Relaxed surfaces of SrAu2F8 (I422)

Miller indices refer to the conventional cell with roughly a = 5.7 Å, c = 10.9 Å. A slab's termination, or an adsorbate's site, needn't be the most stable one. Unless it was free, the lattice is the bulk crystal's, which may come from another functional.

A (101) slab (8 Au, 32 F and 4 Sr atoms), relaxed in r2SCAN with the first 14 atoms held:
44
Lattice="5.7282 0 0 -2.8641 6.2414 0 0 0 36.2484" pbc="T T F"
F -1.006 5.299 15.393
Sr 2.864 3.613 15.579
F 4.722 1.927 15.766
F 1.925 1.505 16.582
Au 0 6.076 16.852
F 1.006 4.437 17.062
F 3.803 4.015 17.879
F 3.803 0.582 18.369
F 1.006 0.16 19.186
Au 2.864 4.762 19.397
F 1.925 3.092 19.666
F -1.006 2.671 20.483
Sr 2.864 0.984 20.669
F 1.858 5.539 20.855
F 1.456 2.956 7.981
F 1.044 5.427 8.969
Au 0.128 3.726 9.084
F -0.773 2.019 9.28
F -1.268 4.535 10.2
F 1.848 1.609 10.392
Sr 5.656 -0.001 10.494
F 1.864 4.12 11.515
Au 2.853 2.481 11.787
F 3.899 0.869 12.018
F 0.922 0.368 12.797
F 3.81 3.297 13.258
F 1.017 2.765 14.097
Au -0.003 1.134 14.312
F 1.908 5.715 14.587
F -0.956 5.123 21.661
Au -0.003 3.463 21.937
F 1.017 1.832 22.152
F 3.81 1.3 22.99
F 0.922 4.23 23.452
F 3.899 3.728 24.23
Au 2.853 2.116 24.462
F 1.864 0.477 24.734
Sr -0.073 4.598 25.754
F 1.848 2.988 25.857
F 4.46 0.062 26.048
F -0.773 2.578 26.969
Au 0.128 0.872 27.165
F -1.82 5.412 27.28
F 1.456 1.641 28.267
